Relaxed structures from a DFT study of the reaction Si2H6(g) → Si2H5* + H* (dissociative adsorption) at the two atoms of one dimer (bare Ge and bare Ge) on clean Si0.75Ge0.25(001)-2×1, strained to the lattice of Si (−1.0%)

They can include metastable forms and reference structures, such as a clean host or a free molecule. Learned potentials proposed many of the starting structures, and made any amorphous part.

A slab (Ge29H32Si83), relaxed in r2SCAN+rVV10 with the first 64 atoms held:
144
Lattice="15.3748 0 0 0 15.3748 0 0 0 27.5" pbc="T T F"
H 1.922 0.796 6.033
H 5.766 0.796 6.033
H 9.609 0.796 6.033
H 13.453 0.758 6
H 1.922 3.047 6.033
H 5.766 3.047 6.033
H 9.609 3.047 6.033
H 13.453 3.085 6
H 1.922 4.64 6.033
H 5.766 4.64 6.033
H 9.609 4.602 6
H 13.453 4.602 6
H 1.922 6.891 6.033
H 5.766 6.891 6.033
H 9.609 6.929 6
H 13.453 6.929 6
H 1.922 8.446 6
H 5.766 8.483 6.033
H 9.609 8.483 6.033
H 13.453 8.483 6.033
H 5.766 10.735 6.033
H 9.609 10.735 6.033
H 13.453 10.735 6.033
H 1.922 10.773 6
H 1.922 12.327 6.033
H 5.766 12.327 6.033
H 9.609 12.327 6.033
H 13.453 12.327 6.033
H 1.922 14.579 6.033
H 5.766 14.579 6.033
H 9.609 14.579 6.033
H 13.453 14.579 6.033
Si 1.922 1.922 7.009
Si 5.766 1.922 7.009
Si 9.609 1.922 7.009
Ge 13.453 1.922 7.009
Si 1.922 5.766 7.009
Si 5.766 5.766 7.009
Ge 9.609 5.766 7.009
Ge 13.453 5.766 7.009
Ge 1.922 9.609 7.009
Si 5.766 9.609 7.009
Si 9.609 9.609 7.009
Si 13.453 9.609 7.009
Si 1.922 13.453 7.009
Si 5.766 13.453 7.009
Si 9.609 13.453 7.009
Si 13.453 13.453 7.009
Si 0 1.922 8.391
Ge 3.844 1.922 8.391
Si 7.687 1.922 8.391
Si 11.531 1.922 8.391
Ge 0 5.766 8.391
Si 3.844 5.766 8.391
Si 7.687 5.766 8.391
Si 11.531 5.766 8.391
Si 0 9.609 8.391
Si 3.844 9.609 8.391
Si 7.687 9.609 8.391
Si 11.531 9.609 8.391
Ge 0 13.453 8.391
Ge 3.844 13.453 8.391
Si 7.687 13.453 8.391
Si 11.531 13.453 8.391
Si 7.606 3.849 9.741
Si 11.559 3.844 9.741
Si 3.896 7.691 9.75
Si 7.655 11.527 9.743
Si 11.532 11.528 9.74
Si 7.675 0.002 9.759
Ge 11.589 0 9.793
Si 15.359 0.025 9.774
Si 15.322 3.815 9.773
Si 3.839 3.866 9.769
Si 0.022 7.714 9.764
Ge 7.672 7.684 9.797
Ge 11.58 7.687 9.785
Si 3.839 11.51 9.762
Si 15.346 11.507 9.764
Ge 3.908 15.372 9.84
Si 1.964 7.697 11.045
Si 9.591 11.514 11.035
Si 1.909 0.01 11.079
Si 9.603 -0.001 11.075
Si 1.887 3.839 11.054
Ge 9.574 3.845 11.057
Si 9.638 7.679 11.122
Si 1.901 11.532 11.055
Si 13.511 0.006 11.25
Si 5.723 3.849 11.188
Si 13.425 3.806 11.201
Si 5.754 7.693 11.224
Ge 13.432 11.531 11.227
Ge 5.743 11.558 11.224
Ge 13.531 7.711 11.269
Si 5.84 15.356 11.259
Si 1.908 1.925 12.399
Si 9.597 1.903 12.428
Si 1.909 5.769 12.374
Si 1.922 9.613 12.393
Si 9.633 9.615 12.415
Si 9.593 13.434 12.361
Si 1.922 13.461 12.392
Si 9.634 5.77 12.457
Si 13.412 1.918 12.634
Si 13.501 13.474 12.646
Ge 5.729 1.937 12.652
Ge 13.473 5.709 12.685
Ge 5.725 5.763 12.652
Ge 5.768 9.593 12.699
Si 13.464 9.633 12.712
Si 5.785 13.475 12.688
Si 3.694 1.828 13.943
Si 11.425 1.823 13.926
Si 3.69 5.873 13.936
Si 0.115 9.729 13.944
Si 7.828 9.771 13.95
Si 0.11 13.333 13.931
Si 7.815 13.344 13.921
Si 3.747 13.597 13.909
Ge 11.458 13.558 13.925
Ge 0.047 2.023 13.964
Ge 7.762 2.043 14.03
Si 0.144 5.648 13.954
Ge 7.775 5.655 14.013
Si 11.451 5.851 13.98
Si 3.71 9.463 13.951
Si 11.453 9.499 13.958
Si 10.58 3.839 14.715
Si 2.821 3.851 14.674
Si 0.992 7.693 14.674
Ge 2.872 11.54 14.737
Si 10.537 11.509 14.677
Si 0.982 15.348 14.699
Si 8.7 15.363 14.673
Ge 8.686 7.738 14.815
Si 10.916 0.025 15.416
Si 3.204 7.67 15.414
Si 0.573 11.537 15.431
Si 8.319 11.565 15.419
Ge 3.269 0.004 15.535
Si 0.623 3.868 15.457
Ge 11.07 7.689 15.581
Ge 8.325 3.847 15.672

A slab (Ge29H38Si85), relaxed in r2SCAN+rVV10 with the first 64 atoms held:
152
Lattice="15.3748 0 0 0 15.3748 0 0 0 27.5" pbc="T T F"
H 1.922 0.796 6.033
H 5.766 0.796 6.033
H 9.609 0.796 6.033
H 13.453 0.758 6
H 1.922 3.047 6.033
H 5.766 3.047 6.033
H 9.609 3.047 6.033
H 13.453 3.085 6
H 1.922 4.64 6.033
H 5.766 4.64 6.033
H 9.609 4.602 6
H 13.453 4.602 6
H 1.922 6.891 6.033
H 5.766 6.891 6.033
H 9.609 6.929 6
H 13.453 6.929 6
H 1.922 8.446 6
H 5.766 8.483 6.033
H 9.609 8.483 6.033
H 13.453 8.483 6.033
H 5.766 10.735 6.033
H 9.609 10.735 6.033
H 13.453 10.735 6.033
H 1.922 10.773 6
H 1.922 12.327 6.033
H 5.766 12.327 6.033
H 9.609 12.327 6.033
H 13.453 12.327 6.033
H 1.922 14.579 6.033
H 5.766 14.579 6.033
H 9.609 14.579 6.033
H 13.453 14.579 6.033
Si 1.922 1.922 7.009
Si 5.766 1.922 7.009
Si 9.609 1.922 7.009
Ge 13.453 1.922 7.009
Si 1.922 5.766 7.009
Si 5.766 5.766 7.009
Ge 9.609 5.766 7.009
Ge 13.453 5.766 7.009
Ge 1.922 9.609 7.009
Si 5.766 9.609 7.009
Si 9.609 9.609 7.009
Si 13.453 9.609 7.009
Si 1.922 13.453 7.009
Si 5.766 13.453 7.009
Si 9.609 13.453 7.009
Si 13.453 13.453 7.009
Si 0 1.922 8.391
Ge 3.844 1.922 8.391
Si 7.687 1.922 8.391
Si 11.531 1.922 8.391
Ge 0 5.766 8.391
Si 3.844 5.766 8.391
Si 7.687 5.766 8.391
Si 11.531 5.766 8.391
Si 0 9.609 8.391
Si 3.844 9.609 8.391
Si 7.687 9.609 8.391
Si 11.531 9.609 8.391
Ge 0 13.453 8.391
Ge 3.844 13.453 8.391
Si 7.687 13.453 8.391
Si 11.531 13.453 8.391
Si 7.609 3.849 9.743
Si 11.561 3.843 9.74
Si 7.658 11.528 9.745
Si 11.532 11.53 9.739
Si 7.676 0.001 9.761
Ge 11.586 0 9.796
Si 15.359 0.025 9.774
Si 15.324 3.816 9.775
Si 3.841 3.867 9.771
Si 0.019 7.713 9.762
Si 3.895 7.691 9.75
Ge 7.672 7.683 9.796
Ge 11.577 7.687 9.784
Si 3.84 11.51 9.762
Si 15.346 11.508 9.762
Ge 3.908 15.371 9.841
Si 1.96 7.693 11.041
Si 9.595 11.513 11.038
Si 1.909 0.008 11.081
Si 1.889 3.838 11.057
Ge 9.581 3.845 11.058
Si 9.637 7.677 11.121
Si 1.901 11.534 11.053
Si 9.601 15.373 11.083
Si 5.727 3.85 11.191
Si 13.425 3.807 11.201
Si 5.753 7.691 11.224
Ge 13.432 11.534 11.224
Ge 5.745 11.558 11.225
Si 13.51 0.008 11.251
Ge 13.528 7.712 11.266
Si 5.841 15.356 11.261
Si 1.909 1.923 12.401
Si 9.593 1.906 12.431
Si 1.91 5.77 12.377
Si 1.912 9.61 12.382
Si 9.629 9.614 12.41
Si 9.59 13.43 12.368
Si 1.922 13.458 12.395
Si 9.63 5.769 12.454
Si 13.409 1.92 12.636
Si 13.5 13.475 12.647
Ge 5.731 1.937 12.653
Ge 13.464 5.711 12.682
Ge 5.731 5.764 12.656
Ge 5.769 9.592 12.696
Si 13.455 9.636 12.705
Si 5.787 13.475 12.69
Si 3.696 1.83 13.944
Si 11.422 1.828 13.928
Si 3.695 5.872 13.938
Si 3.7 9.467 13.929
Si 0.106 9.733 13.934
Si 7.837 9.759 13.933
Si 0.11 13.333 13.933
Si 7.813 13.342 13.932
Si 3.748 13.598 13.912
Ge 11.459 13.56 13.93
Ge 0.046 2.022 13.965
Ge 7.762 2.04 14.036
Si 0.137 5.648 13.95
Ge 7.792 5.656 14
Si 11.444 5.862 13.98
Si 11.448 9.495 13.954
Si 10.572 3.848 14.707
Si 2.825 3.853 14.677
Si 0.971 7.697 14.668
Ge 2.871 11.54 14.732
Si 10.54 11.507 14.668
Si 0.979 15.348 14.704
Si 8.701 15.36 14.68
Ge 8.639 7.741 14.911
Si 10.918 0.029 15.417
Si 3.187 7.681 15.393
Si 0.572 11.534 15.43
Si 8.321 11.546 15.407
Ge 3.269 0.006 15.536
Si 0.625 3.871 15.453
Ge 11.083 7.695 15.597
Ge 8.323 3.856 15.666
H 5.249 10.285 16.445
H 7.936 7.966 16.699
H 5.977 6.574 16.869
Si 6.693 7.673 17.555
Si 5.508 9.68 17.776
H 4.224 9.4 18.465
H 6.326 10.609 18.594
H 7.264 7.193 18.838

A slab (Ge29H38Si85), relaxed in r2SCAN+rVV10 with the first 64 atoms held:
152
Lattice="15.3748 0 0 0 15.3748 0 0 0 27.5" pbc="T T F"
H 1.922 0.796 6.033
H 5.766 0.796 6.033
H 9.609 0.796 6.033
H 13.453 0.758 6
H 1.922 3.047 6.033
H 5.766 3.047 6.033
H 9.609 3.047 6.033
H 13.453 3.085 6
H 1.922 4.64 6.033
H 5.766 4.64 6.033
H 9.609 4.602 6
H 13.453 4.602 6
H 1.922 6.891 6.033
H 5.766 6.891 6.033
H 9.609 6.929 6
H 13.453 6.929 6
H 1.922 8.446 6
H 5.766 8.483 6.033
H 9.609 8.483 6.033
H 13.453 8.483 6.033
H 5.766 10.735 6.033
H 9.609 10.735 6.033
H 13.453 10.735 6.033
H 1.922 10.773 6
H 1.922 12.327 6.033
H 5.766 12.327 6.033
H 9.609 12.327 6.033
H 13.453 12.327 6.033
H 1.922 14.579 6.033
H 5.766 14.579 6.033
H 9.609 14.579 6.033
H 13.453 14.579 6.033
Si 1.922 1.922 7.009
Si 5.766 1.922 7.009
Si 9.609 1.922 7.009
Ge 13.453 1.922 7.009
Si 1.922 5.766 7.009
Si 5.766 5.766 7.009
Ge 9.609 5.766 7.009
Ge 13.453 5.766 7.009
Ge 1.922 9.609 7.009
Si 5.766 9.609 7.009
Si 9.609 9.609 7.009
Si 13.453 9.609 7.009
Si 1.922 13.453 7.009
Si 5.766 13.453 7.009
Si 9.609 13.453 7.009
Si 13.453 13.453 7.009
Si 0 1.922 8.391
Ge 3.844 1.922 8.391
Si 7.687 1.922 8.391
Si 11.531 1.922 8.391
Ge 0 5.766 8.391
Si 3.844 5.766 8.391
Si 7.687 5.766 8.391
Si 11.531 5.766 8.391
Si 0 9.609 8.391
Si 3.844 9.609 8.391
Si 7.687 9.609 8.391
Si 11.531 9.609 8.391
Ge 0 13.453 8.391
Ge 3.844 13.453 8.391
Si 7.687 13.453 8.391
Si 11.531 13.453 8.391
Si 7.611 3.848 9.742
Si 11.564 3.841 9.738
Si 3.895 7.692 9.749
Si 7.659 11.527 9.745
Si 11.531 11.528 9.741
Si 7.675 0.002 9.761
Ge 11.586 0.001 9.796
Si 15.359 0.025 9.774
Si 15.322 3.816 9.775
Si 3.84 3.866 9.768
Si 0.019 7.716 9.763
Ge 7.673 7.684 9.796
Ge 11.578 7.688 9.784
Si 3.838 11.51 9.763
Si 15.344 11.507 9.766
Ge 3.908 15.372 9.842
Si 1.961 7.701 11.04
Si 9.594 11.51 11.041
Si 1.909 0.013 11.081
Si 1.889 3.841 11.055
Ge 9.585 3.837 11.053
Si 9.638 7.678 11.121
Si 1.9 11.534 11.057
Si 9.6 15.373 11.082
Si 5.725 3.847 11.184
Si 13.425 3.808 11.204
Si 5.753 7.693 11.221
Ge 13.429 11.528 11.231
Ge 5.744 11.561 11.222
Si 13.51 0.006 11.25
Ge 13.528 7.713 11.268
Si 5.841 15.357 11.261
Si 1.91 1.928 12.402
Si 9.593 1.903 12.436
Si 1.906 5.775 12.368
Si 9.64 5.761 12.441
Si 1.918 9.613 12.393
Si 9.628 9.611 12.419
Si 9.591 13.431 12.367
Si 1.921 13.463 12.394
Si 13.412 1.917 12.635
Ge 5.725 5.76 12.644
Si 13.496 13.474 12.648
Ge 5.732 1.939 12.654
Ge 13.467 5.715 12.687
Ge 5.769 9.595 12.694
Si 13.452 9.629 12.718
Si 5.786 13.476 12.689
Si 3.697 1.834 13.945
Si 11.427 1.819 13.928
Si 3.689 5.877 13.921
Si 3.712 9.471 13.945
Si 0.11 9.725 13.944
Si 7.829 9.767 13.939
Si 0.107 13.338 13.932
Si 7.814 13.342 13.926
Si 3.746 13.6 13.911
Ge 11.455 13.555 13.932
Ge 0.048 2.025 13.967
Ge 7.759 2.044 14.042
Si 0.144 5.654 13.952
Ge 7.796 5.65 13.964
Si 11.443 5.865 13.981
Si 11.439 9.487 13.972
Si 10.59 3.843 14.698
Si 2.827 3.858 14.675
Si 0.995 7.696 14.682
Ge 2.867 11.544 14.735
Si 10.532 11.503 14.678
Si 0.981 15.35 14.703
Si 8.698 15.361 14.68
Ge 8.607 7.731 14.9
Si 10.912 0.024 15.417
Si 3.219 7.673 15.405
Si 0.568 11.537 15.427
Si 8.312 11.554 15.415
Ge 3.269 0.009 15.537
Si 0.627 3.875 15.455
Ge 8.342 3.871 15.649
Ge 11.046 7.684 15.612
H 5.354 5.029 16.335
H 7.474 7.701 16.472
Si 5.594 5.424 17.747
Si 7.159 7.173 17.881
H 4.317 5.866 18.358
H 8.464 6.756 18.443
H 6.137 4.266 18.499
H 6.657 8.374 18.591

A slab (Ge29H38Si85), relaxed in r2SCAN+rVV10 with the first 64 atoms held:
152
Lattice="15.3748 0 0 0 15.3748 0 0 0 27.5" pbc="T T F"
H 1.922 0.796 6.033
H 5.766 0.796 6.033
H 9.609 0.796 6.033
H 13.453 0.758 6
H 1.922 3.047 6.033
H 5.766 3.047 6.033
H 9.609 3.047 6.033
H 13.453 3.085 6
H 1.922 4.64 6.033
H 5.766 4.64 6.033
H 9.609 4.602 6
H 13.453 4.602 6
H 1.922 6.891 6.033
H 5.766 6.891 6.033
H 9.609 6.929 6
H 13.453 6.929 6
H 1.922 8.446 6
H 5.766 8.483 6.033
H 9.609 8.483 6.033
H 13.453 8.483 6.033
H 5.766 10.735 6.033
H 9.609 10.735 6.033
H 13.453 10.735 6.033
H 1.922 10.773 6
H 1.922 12.327 6.033
H 5.766 12.327 6.033
H 9.609 12.327 6.033
H 13.453 12.327 6.033
H 1.922 14.579 6.033
H 5.766 14.579 6.033
H 9.609 14.579 6.033
H 13.453 14.579 6.033
Si 1.922 1.922 7.009
Si 5.766 1.922 7.009
Si 9.609 1.922 7.009
Ge 13.453 1.922 7.009
Si 1.922 5.766 7.009
Si 5.766 5.766 7.009
Ge 9.609 5.766 7.009
Ge 13.453 5.766 7.009
Ge 1.922 9.609 7.009
Si 5.766 9.609 7.009
Si 9.609 9.609 7.009
Si 13.453 9.609 7.009
Si 1.922 13.453 7.009
Si 5.766 13.453 7.009
Si 9.609 13.453 7.009
Si 13.453 13.453 7.009
Si 0 1.922 8.391
Ge 3.844 1.922 8.391
Si 7.687 1.922 8.391
Si 11.531 1.922 8.391
Ge 0 5.766 8.391
Si 3.844 5.766 8.391
Si 7.687 5.766 8.391
Si 11.531 5.766 8.391
Si 0 9.609 8.391
Si 3.844 9.609 8.391
Si 7.687 9.609 8.391
Si 11.531 9.609 8.391
Ge 0 13.453 8.391
Ge 3.844 13.453 8.391
Si 7.687 13.453 8.391
Si 11.531 13.453 8.391
Si 7.608 3.849 9.743
Si 11.559 3.843 9.74
Si 7.658 11.527 9.745
Si 11.536 11.531 9.738
Si 7.675 0.001 9.761
Ge 11.585 0 9.796
Si 15.358 0.025 9.774
Si 15.321 3.816 9.775
Si 3.839 3.866 9.769
Si 0.022 7.715 9.765
Si 3.895 7.691 9.75
Ge 7.673 7.683 9.796
Ge 11.579 7.686 9.784
Si 3.84 11.51 9.762
Si 15.348 11.507 9.765
Ge 3.906 15.372 9.841
Si 1.964 7.697 11.046
Si 9.598 11.515 11.033
Si 1.907 0.009 11.08
Si 1.887 3.838 11.056
Ge 9.578 3.847 11.06
Si 9.639 7.676 11.119
Si 1.903 11.531 11.056
Si 9.6 15.373 11.083
Si 5.724 3.848 11.189
Si 13.422 3.809 11.202
Si 5.753 7.689 11.222
Ge 13.433 11.532 11.226
Ge 5.744 11.557 11.224
Si 13.509 0.008 11.251
Ge 13.53 7.713 11.268
Si 5.839 15.356 11.259
Si 1.906 1.923 12.4
Si 9.592 1.906 12.43
Si 1.907 5.769 12.375
Si 1.923 9.613 12.397
Si 9.638 9.617 12.399
Si 9.589 13.429 12.368
Si 1.92 13.459 12.391
Si 9.628 5.77 12.459
Si 13.406 1.92 12.635
Si 13.499 13.476 12.646
Ge 5.727 1.936 12.653
Ge 13.461 5.713 12.686
Ge 5.725 5.761 12.653
Ge 5.77 9.589 12.695
Si 13.459 9.635 12.71
Si 5.783 13.474 12.686
Si 3.692 1.828 13.944
Si 11.419 1.83 13.927
Si 3.69 5.867 13.936
Si 0.111 9.731 13.942
Si 7.846 9.755 13.911
Si 0.11 13.336 13.93
Si 7.808 13.343 13.926
Si 3.744 13.597 13.908
Ge 11.459 13.562 13.932
Ge 0.043 2.023 13.965
Ge 7.759 2.038 14.032
Ge 7.783 5.649 13.998
Si 0.136 5.65 13.951
Si 11.441 5.866 13.987
Si 3.715 9.461 13.954
Si 11.447 9.496 13.954
Si 2.817 3.849 14.676
Si 10.573 3.85 14.71
Si 0.98 7.694 14.674
Ge 2.874 11.539 14.735
Si 10.54 11.509 14.665
Si 0.978 15.351 14.702
Si 8.697 15.359 14.677
Ge 8.623 7.737 14.906
Si 10.914 0.031 15.416
Si 3.193 7.666 15.407
Si 0.576 11.538 15.427
Si 8.315 11.543 15.392
Ge 3.267 0.004 15.535
Si 0.615 3.871 15.454
Ge 11.065 7.7 15.601
Ge 8.322 3.851 15.665
H 7.797 7.747 16.637
H 5.968 9.327 16.659
Si 6.897 8.6 17.554
H 9.665 9.978 18.245
H 6.161 7.562 18.318
Si 8.32 9.928 18.861
H 7.749 11.288 18.993
H 8.422 9.295 20.202
